Relaxed structures from a DFT study of Sb on Ge's site at the Lomer edge dislocation in Ge (Fd-3m)

They can include metastable forms and reference structures, such as a clean host or a free molecule. Learned potentials proposed many of the starting structures, and made any amorphous part.

The defect in the dipole's cell (Ge559Sb, charge +1), relaxed in r2SCAN:
560
Lattice="19.962 -20.1924 -2.0262 19.9653 20.1924 1.9898 0 0 16.0607" pbc="T T T"
Ge 20.049 -18.034 -0.017
Ge 22.153 -16.592 -0.021
Ge 18.174 -16.546 -0.017
Ge 20.485 -12.272 -0.018
Ge 24.493 -12.278 -0.021
Ge 16.584 -12.21 -0.014
Ge 12.657 -12.085 -0.012
Ge 26.562 -10.86 -0.017
Ge 10.644 -10.762 -0.01
Ge 14.66 -10.763 -0.013
Ge 18.556 -10.793 -0.016
Ge 22.494 -10.824 -0.021
Ge 8.648 -6.774 -0.008
Ge 12.641 -6.772 -0.012
Ge 16.515 -6.61 -0.014
Ge 20.387 -6.493 -0.019
Ge 24.416 -6.456 -0.021
Ge 28.547 -6.305 -0.019
Ge 32.671 -6.305 -0.021
Ge 10.643 -5.475 -0.01
Ge 6.785 -5.265 -0.008
Ge 14.504 -5.265 -0.012
Ge 18.349 -5.057 -0.017
Ge 22.326 -5.034 -0.02
Ge 26.387 -4.958 -0.018
Ge 34.829 -4.958 -0.025
Ge 30.608 -4.781 0.003
Ge 9.399 -1.312 -0.009
Ge 11.89 -1.313 -0.01
Ge 5.639 -0.823 -0.004
Ge 15.649 -0.822 -0.015
Ge 1.61 -0.746 -0.001
Ge 19.68 -0.746 -0.017
Ge 23.718 -0.69 -0.018
Ge 37.501 -0.688 -0.032
Ge 27.813 -0.534 -0.007
Ge 33.406 -0.533 -0.014
Ge 19.688 -19.443 1.99
Ge 22.332 -15.159 1.988
Ge 18.355 -15.129 1.991
Ge 20.393 -13.698 1.988
Ge 24.422 -13.743 1.986
Ge 16.517 -13.58 1.994
Ge 10.644 -9.427 1.998
Ge 14.66 -9.424 1.994
Ge 18.555 -9.399 1.992
Ge 22.493 -9.371 1.986
Ge 26.564 -9.347 1.983
Ge 30.608 -9.337 1.981
Ge 8.632 -8.103 2
Ge 12.655 -8.102 1.996
Ge 16.584 -7.979 1.993
Ge 20.483 -7.92 1.989
Ge 24.495 -7.923 1.985
Ge 28.58 -7.831 1.985
Ge 10.644 -4.174 1.998
Ge 6.872 -3.905 2
Ge 14.418 -3.905 1.996
Ge 18.167 -3.641 1.99
Ge 22.147 -3.6 1.987
Ge 26.26 -3.491 1.986
Ge 34.958 -3.491 1.98
Ge 30.609 -3.226 1.993
Ge 8.873 -2.599 1.998
Ge 12.416 -2.601 1.998
Ge 5.195 -2.22 2.003
Ge 16.094 -2.219 1.992
Ge 20.042 -2.154 1.99
Ge 24.061 -2.11 1.988
Ge 37.156 -2.108 1.973
Ge 28.229 -1.966 1.987
Ge 32.988 -1.966 1.98
Ge 8.275 1.969 2.001
Ge 13.015 1.969 1.995
Ge 4.106 2.111 2.006
Ge 17.184 2.112 1.991
Ge 21.205 2.158 1.988
Ge 25.152 2.228 1.988
Ge 36.066 2.229 1.978
Ge 28.837 2.607 1.981
Ge 32.382 2.605 1.982
Ge 10.644 3.236 1.999
Ge 6.303 3.493 2.002
Ge 14.985 3.493 1.995
Ge 19.099 3.601 1.991
Ge 23.078 3.646 1.988
Ge 26.833 3.909 1.982
Ge 34.384 3.909 1.978
Ge 30.61 4.18 1.981
Ge 8.618 7.82 2.001
Ge 12.674 7.82 1.998
Ge 16.761 7.914 1.996
Ge 20.77 7.92 1.989
Ge 24.669 7.982 1.984
Ge 28.598 8.106 1.982
Ge 10.645 9.326 2.005
Ge 14.69 9.332 2.003
Ge 18.758 9.368 1.993
Ge 22.697 9.401 1.986
Ge 26.593 9.427 1.983
Ge 24.74 13.583 1.984
Ge 16.839 13.737 1.996
Ge 20.867 13.699 1.99
Ge 22.904 15.134 1.987
Ge 18.927 15.159 1.992
Ge 20.049 -18.035 3.996
Ge 22.153 -16.593 3.994
Ge 18.174 -16.546 3.997
Ge 20.486 -12.272 3.996
Ge 24.496 -12.274 3.991
Ge 16.584 -12.21 4.001
Ge 12.657 -12.085 4.003
Ge 26.566 -10.852 3.989
Ge 10.644 -10.762 4.005
Ge 14.66 -10.763 4.002
Ge 18.557 -10.793 3.999
Ge 22.495 -10.823 3.993
Ge 8.648 -6.774 4.007
Ge 12.641 -6.772 4.003
Ge 16.515 -6.609 4.001
Ge 20.388 -6.493 3.995
Ge 24.42 -6.453 3.991
Ge 28.554 -6.305 3.988
Ge 32.664 -6.306 3.986
Ge 10.643 -5.475 4.005
Ge 6.784 -5.265 4.007
Ge 14.504 -5.266 4.003
Ge 18.35 -5.058 3.998
Ge 22.328 -5.035 3.994
Ge 26.393 -4.958 3.99
Ge 34.823 -4.958 3.984
Ge 30.608 -4.776 3.987
Ge 9.399 -1.312 4.006
Ge 11.89 -1.313 4.005
Ge 5.638 -0.823 4.011
Ge 15.65 -0.822 3.999
Ge 1.608 -0.746 4.013
Ge 19.681 -0.746 3.997
Ge 23.721 -0.691 3.994
Ge 37.498 -0.689 3.98
Ge 27.824 -0.546 3.99
Ge 33.395 -0.545 3.983
Ge 7.866 0.553 4.009
Ge 13.422 0.554 4.002
Ge 3.763 0.693 4.013
Ge 17.525 0.694 3.998
Ge 21.564 0.749 3.994
Ge 25.595 0.827 3.993
Ge 35.624 0.829 3.982
Ge 29.363 1.316 3.987
Ge 31.855 1.315 3.987
Ge 10.645 4.771 4.006
Ge 6.434 4.955 4.009
Ge 14.857 4.955 4.003
Ge 18.922 5.034 3.998
Ge 22.899 5.062 3.994
Ge 26.748 5.27 3.989
Ge 34.47 5.27 3.985
Ge 30.61 5.481 3.987
Ge 8.593 6.303 4.008
Ge 12.697 6.303 4.006
Ge 16.83 6.449 4.003
Ge 20.86 6.494 3.997
Ge 24.736 6.612 3.991
Ge 28.612 6.776 3.989
Ge 32.607 6.778 3.985
Ge 14.69 10.846 4.004
Ge 18.761 10.821 4
Ge 22.698 10.795 3.993
Ge 26.594 10.766 3.991
Ge 24.67 12.213 3.992
Ge 16.758 12.27 4.003
Ge 20.769 12.273 3.996
Ge 12.673 12.361 4.009
Ge 19.107 16.593 3.999
Ge 23.088 16.551 3.995
Ge 21.211 18.038 3.996
Ge 19.69 -19.442 6.004
Ge 22.331 -15.159 6.001
Ge 18.354 -15.13 6.005
Ge 20.393 -13.699 6.002
Ge 24.421 -13.743 5.996
Ge 16.516 -13.58 6.009
Ge 10.644 -9.427 6.013
Ge 14.66 -9.424 6.009
Ge 18.555 -9.399 6.007
Ge 22.493 -9.371 6
Ge 26.564 -9.346 5.996
Ge 30.608 -9.337 5.993
Ge 8.632 -8.103 6.015
Ge 12.655 -8.102 6.011
Ge 16.584 -7.979 6.009
Ge 20.483 -7.92 6.003
Ge 24.495 -7.923 5.997
Ge 28.58 -7.831 5.991
Ge 10.644 -4.174 6.013
Ge 6.872 -3.905 6.015
Ge 14.418 -3.905 6.011
Ge 18.167 -3.641 6.005
Ge 22.147 -3.6 6
Ge 26.26 -3.491 5.994
Ge 34.958 -3.491 5.988
Ge 30.61 -3.226 5.98
Ge 8.873 -2.599 6.013
Ge 12.416 -2.601 6.012
Ge 5.195 -2.22 6.018
Ge 16.094 -2.219 6.007
Ge 20.042 -2.154 6.004
Ge 24.061 -2.109 6.001
Ge 37.156 -2.109 5.986
Ge 28.229 -1.966 5.994
Ge 32.988 -1.965 5.987
Ge 8.275 1.968 6.016
Ge 13.015 1.969 6.009
Ge 4.106 2.111 6.02
Ge 17.184 2.111 6.005
Ge 21.205 2.157 6.002
Ge 25.152 2.228 5.996
Ge 36.066 2.229 5.986
Ge 28.837 2.607 5.992
Ge 32.382 2.605 5.992
Ge 10.644 3.235 6.013
Ge 6.303 3.493 6.016
Ge 14.985 3.492 6.01
Ge 19.099 3.6 6.005
Ge 23.079 3.646 6.001
Ge 26.833 3.909 5.996
Ge 34.384 3.909 5.992
Ge 30.61 4.179 5.993
Ge 8.619 7.824 6.014
Ge 12.673 7.824 6.012
Ge 16.757 7.918 6.008
Ge 20.769 7.921 6.003
Ge 24.669 7.983 5.999
Ge 28.598 8.106 5.997
Ge 10.645 9.33 6.013
Ge 14.686 9.34 6.011
Ge 18.757 9.369 6.007
Ge 22.697 9.401 6
Ge 26.593 9.428 5.998
Ge 24.739 13.583 5.999
Ge 16.835 13.739 6.009
Ge 20.865 13.7 6.004
Ge 22.903 15.134 6.002
Ge 18.925 15.158 6.005
Ge 20.049 -18.034 8.012
Ge 22.154 -16.592 8.009
Ge 18.174 -16.545 8.012
Ge 20.485 -12.272 8.011
Ge 24.493 -12.278 8.003
Ge 16.584 -12.21 8.016
Ge 12.657 -12.086 8.018
Ge 26.562 -10.86 7.996
Ge 10.644 -10.762 8.02
Ge 14.66 -10.764 8.017
Ge 18.556 -10.793 8.014
Ge 22.494 -10.824 8.006
Ge 8.648 -6.774 8.022
Ge 12.641 -6.772 8.018
Ge 16.515 -6.61 8.016
Ge 20.387 -6.493 8.01
Ge 24.416 -6.455 8.003
Ge 28.547 -6.305 7.994
Ge 32.671 -6.305 7.992
Ge 10.643 -5.475 8.021
Ge 6.785 -5.265 8.022
Ge 14.504 -5.265 8.018
Ge 18.349 -5.057 8.013
Ge 22.326 -5.034 8.008
Ge 26.387 -4.958 7.998
Ge 34.829 -4.958 7.991
Ge 30.608 -4.78 7.97
Ge 9.399 -1.312 8.021
Ge 11.89 -1.313 8.02
Ge 5.639 -0.823 8.026
Ge 15.649 -0.822 8.014
Ge 1.61 -0.746 8.027
Ge 19.68 -0.746 8.012
Ge 23.718 -0.69 8.006
Ge 37.5 -0.689 7.992
Ge 27.813 -0.534 7.989
Ge 33.406 -0.533 7.982
Ge 7.866 0.553 8.024
Ge 13.422 0.554 8.017
Ge 3.764 0.694 8.028
Ge 17.524 0.695 8.013
Ge 21.562 0.75 8.009
Ge 25.587 0.833 8.004
Ge 35.632 0.835 7.993
Ge 29.362 1.319 8
Ge 31.856 1.319 8
Ge 10.645 4.771 8.02
Ge 6.434 4.955 8.023
Ge 14.857 4.955 8.016
Ge 18.922 5.034 8.012
Ge 22.9 5.062 8.008
Ge 26.748 5.27 8.004
Ge 34.47 5.27 7.999
Ge 30.61 5.48 8.001
Ge 8.593 6.303 8.02
Ge 12.697 6.303 8.018
Ge 16.83 6.449 8.014
Ge 20.861 6.494 8.011
Ge 24.736 6.612 8.006
Ge 28.612 6.776 8.004
Ge 32.606 6.777 8
Ge 14.69 10.846 8.017
Ge 18.761 10.82 8.014
Ge 22.699 10.794 8.008
Ge 26.594 10.767 8.006
Ge 24.67 12.213 8.007
Ge 16.759 12.27 8.014
Ge 20.769 12.272 8.011
Ge 12.673 12.361 8.015
Ge 19.108 16.593 8.012
Ge 23.088 16.551 8.01
Ge 21.211 18.038 8.01
Ge 30.609 -3.117 9.877
Ge 19.69 -19.441 10.02
Ge 22.332 -15.159 10.017
Ge 18.354 -15.13 10.021
Ge 20.393 -13.698 10.018
Ge 24.422 -13.742 10.013
Ge 16.516 -13.58 10.024
Ge 10.644 -9.427 10.028
Ge 14.659 -9.425 10.024
Ge 18.554 -9.4 10.022
Ge 22.49 -9.373 10.015
Ge 26.55 -9.363 10.004
Ge 30.608 -9.353 10.009
Ge 8.632 -8.103 10.03
Ge 12.655 -8.102 10.026
Ge 16.583 -7.98 10.024
Ge 20.481 -7.92 10.018
Ge 24.49 -7.923 10.01
Ge 28.568 -7.861 9.975
Ge 10.644 -4.174 10.028
Ge 6.873 -3.905 10.03
Ge 14.417 -3.905 10.026
Ge 18.165 -3.641 10.02
Ge 22.143 -3.601 10.015
Ge 26.249 -3.493 10.001
Ge 34.969 -3.494 9.995
Ge 8.873 -2.599 10.028
Ge 12.416 -2.6 10.028
Ge 5.196 -2.219 10.033
Ge 16.093 -2.218 10.022
Ge 20.04 -2.153 10.02
Ge 24.054 -2.106 10.016
Ge 37.162 -2.104 10.001
Ge 28.193 -1.937 10.002
Ge 33.024 -1.937 9.995
Ge 8.275 1.969 10.031
Ge 13.015 1.969 10.024
Ge 4.106 2.111 10.035
Ge 17.184 2.112 10.02
Ge 21.204 2.158 10.017
Ge 25.152 2.228 10.013
Ge 36.066 2.23 10.003
Ge 28.836 2.607 10.008
Ge 32.382 2.605 10.008
Ge 10.644 3.236 10.028
Ge 6.303 3.493 10.031
Ge 14.985 3.493 10.024
Ge 19.098 3.601 10.02
Ge 23.078 3.647 10.017
Ge 26.833 3.91 10.011
Ge 34.384 3.91 10.007
Ge 30.61 4.179 10.009
Ge 8.618 7.82 10.028
Ge 12.674 7.82 10.025
Ge 16.761 7.914 10.021
Ge 20.77 7.92 10.018
Ge 24.67 7.982 10.014
Ge 28.598 8.105 10.012
Ge 10.645 9.326 10.022
Ge 14.69 9.332 10.017
Ge 18.759 9.368 10.02
Ge 22.697 9.4 10.015
Ge 26.594 9.427 10.013
Ge 24.74 13.583 10.014
Ge 16.839 13.737 10.021
Ge 20.867 13.699 10.019
Ge 22.904 15.134 10.017
Ge 18.927 15.159 10.019
Ge 20.049 -18.034 12.028
Ge 22.154 -16.592 12.024
Ge 18.174 -16.545 12.028
Ge 20.485 -12.272 12.027
Ge 24.494 -12.277 12.021
Ge 16.583 -12.21 12.031
Ge 12.657 -12.086 12.033
Ge 26.564 -10.858 12.02
Ge 10.644 -10.762 12.035
Ge 14.66 -10.764 12.032
Ge 18.556 -10.793 12.03
Ge 22.494 -10.823 12.023
Ge 8.648 -6.774 12.037
Ge 12.64 -6.773 12.034
Ge 16.513 -6.61 12.031
Ge 20.381 -6.495 12.026
Ge 24.397 -6.462 12.021
Ge 28.417 -6.412 12.018
Ge 32.798 -6.41 12.016
Ge 10.643 -5.475 12.036
Ge 6.786 -5.265 12.038
Ge 14.503 -5.265 12.033
Ge 18.346 -5.057 12.028
Ge 22.316 -5.033 12.024
Ge 26.347 -4.943 12.02
Ge 34.868 -4.944 12.014
Sb 30.608 -4.77 12.017
Ge 9.399 -1.312 12.036
Ge 11.89 -1.313 12.035
Ge 5.639 -0.823 12.041
Ge 15.649 -0.822 12.03
Ge 1.61 -0.746 12.043
Ge 19.68 -0.746 12.028
Ge 23.718 -0.69 12.025
Ge 37.5 -0.688 12.01
Ge 27.817 -0.531 12.021
Ge 33.402 -0.53 12.013
Ge 7.866 0.554 12.039
Ge 13.422 0.554 12.032
Ge 3.764 0.694 12.043
Ge 17.524 0.695 12.028
Ge 21.561 0.751 12.025
Ge 25.585 0.834 12.023
Ge 35.632 0.836 12.012
Ge 29.362 1.323 12.017
Ge 31.855 1.322 12.017
Ge 10.645 4.771 12.036
Ge 6.434 4.955 12.039
Ge 14.857 4.954 12.032
Ge 18.922 5.034 12.028
Ge 22.9 5.062 12.025
Ge 26.748 5.269 12.02
Ge 34.47 5.27 12.015
Ge 30.61 5.479 12.017
Ge 8.592 6.302 12.036
Ge 12.697 6.301 12.033
Ge 16.829 6.45 12.03
Ge 20.861 6.494 12.027
Ge 24.736 6.612 12.021
Ge 28.612 6.775 12.019
Ge 32.606 6.777 12.015
Ge 14.705 10.829 12.026
Ge 18.764 10.819 12.029
Ge 22.7 10.794 12.023
Ge 26.595 10.766 12.021
Ge 24.671 12.213 12.022
Ge 12.685 12.332 12
Ge 16.764 12.269 12.027
Ge 20.771 12.272 12.025
Ge 19.111 16.592 12.027
Ge 23.089 16.551 12.025
Ge 21.214 18.039 12.025
Ge 19.69 -19.442 14.036
Ge 22.332 -15.159 14.033
Ge 18.354 -15.13 14.037
Ge 20.393 -13.698 14.034
Ge 24.422 -13.742 14.03
Ge 16.516 -13.58 14.039
Ge 10.645 -9.427 14.043
Ge 14.659 -9.425 14.04
Ge 18.554 -9.4 14.038
Ge 22.49 -9.373 14.032
Ge 26.55 -9.363 14.035
Ge 30.609 -9.353 14.026
Ge 8.632 -8.103 14.045
Ge 12.655 -8.102 14.041
Ge 16.583 -7.98 14.039
Ge 20.481 -7.92 14.035
Ge 24.49 -7.924 14.033
Ge 10.644 -4.175 14.043
Ge 6.873 -3.905 14.045
Ge 14.417 -3.905 14.041
Ge 18.165 -3.641 14.036
Ge 22.143 -3.601 14.033
Ge 26.249 -3.493 14.039
Ge 34.969 -3.493 14.033
Ge 8.873 -2.599 14.044
Ge 12.416 -2.601 14.043
Ge 5.196 -2.219 14.049
Ge 16.093 -2.218 14.038
Ge 20.04 -2.153 14.036
Ge 24.054 -2.105 14.034
Ge 37.162 -2.104 14.019
Ge 28.193 -1.936 14.04
Ge 33.024 -1.936 14.033
Ge 8.275 1.969 14.047
Ge 13.015 1.969 14.04
Ge 17.184 2.112 14.036
Ge 21.204 2.158 14.033
Ge 25.152 2.228 14.032
Ge 36.066 2.23 14.022
Ge 28.836 2.607 14.027
Ge 32.382 2.605 14.027
Ge 10.644 3.236 14.044
Ge 6.303 3.493 14.047
Ge 14.985 3.493 14.04
Ge 19.098 3.601 14.036
Ge 23.078 3.647 14.033
Ge 26.833 3.91 14.027
Ge 34.384 3.91 14.024
Ge 30.61 4.179 14.026
Ge 8.616 7.818 14.045
Ge 12.675 7.818 14.042
Ge 16.76 7.915 14.039
Ge 20.77 7.92 14.034
Ge 24.67 7.982 14.029
Ge 28.598 8.105 14.027
Ge 10.645 9.32 14.043
Ge 14.688 9.334 14.041
Ge 18.759 9.368 14.037
Ge 22.697 9.4 14.031
Ge 26.594 9.427 14.029
Ge 24.742 13.582 14.029
Ge 16.858 13.73 14.039
Ge 20.873 13.698 14.035
Ge 22.907 15.135 14.032
Ge 18.937 15.16 14.036
Ge 28.569 -7.861 14.061
Ge 4.106 2.111 14.051
Ge 30.61 -3.117 14.158
Ge 13.422 0.554 16.047
Ge 17.524 0.695 16.044
Ge 21.562 0.75 16.041
Ge 25.587 0.834 16.042
Ge 35.632 0.835 16.031
Ge 29.362 1.319 16.035
Ge 31.856 1.319 16.034
Ge 14.857 4.954 16.048
Ge 18.922 5.034 16.044
Ge 22.899 5.062 16.041
Ge 26.748 5.27 16.036
Ge 34.47 5.27 16.031
Ge 30.61 5.48 16.033
Ge 16.829 6.45 16.047
Ge 20.861 6.494 16.042
Ge 24.736 6.612 16.037
Ge 28.612 6.776 16.035
Ge 32.607 6.777 16.031
Ge 18.764 10.818 16.046
Ge 22.7 10.794 16.039
Ge 26.595 10.766 16.036
Ge 24.671 12.213 16.037
Ge 20.771 12.272 16.042
Ge 19.111 16.592 16.046
Ge 23.089 16.551 16.041
Ge 21.214 18.039 16.041
Ge 7.866 0.554 16.055
Ge 3.764 0.694 16.058
Ge 10.645 4.771 16.052
Ge 6.433 4.954 16.055
Ge 8.592 6.302 16.054
Ge 12.697 6.301 16.051
Ge 14.705 10.83 16.055
Ge 12.685 12.333 16.084
Ge 16.764 12.269 16.05
